Relaxed crystal structures

LaTeI (Pmmn), relaxed in HSE06:
{"group": "Pmmn", "origin": 2, "cell": {"a": 4.675, "b": 6.338, "c": 9.937}, "sites": [["La", "2a", 0.25, 0.25, 0.1353], ["Te", "2b", 0.25, 0.75, 0.0888], ["I", "2b", 0.25, 0.75, 0.6455]]}

LaHBrF (R-3m), relaxed in HSE06:
{"group": "R-3m", "cell": {"a": 4.065, "c": 34.862}, "sites": [["La", "6c", 0, 0, 0.1146], ["H", "6c", 0, 0, 0.4489], ["Br", "6c", 0, 0, 0.2763], ["F", "6c", 0, 0, 0.1859]]}

Sr3La4O9 (R3), relaxed in HSE06:
{"group": "R3", "cell": {"a": 6.185, "c": 26.818}, "sites": [["Sr", "3a", 0, 0, 0], ["Sr", "3a", 0, 0, 0.1793], ["Sr", "3a", 0, 0, 0.5676], ["La", "3a", 0, 0, 0.3077], ["La", "3a", 0, 0, 0.436], ["La", "3a", 0, 0, 0.7404], ["La", "3a", 0, 0, 0.8722], ["O", "9b", 0.0214, 0.6432, 0.0371], ["O", "9b", 0.049, 0.3371, 0.9235], ["O", "9b", 0.0491, 0.7142, 0.4846]]}
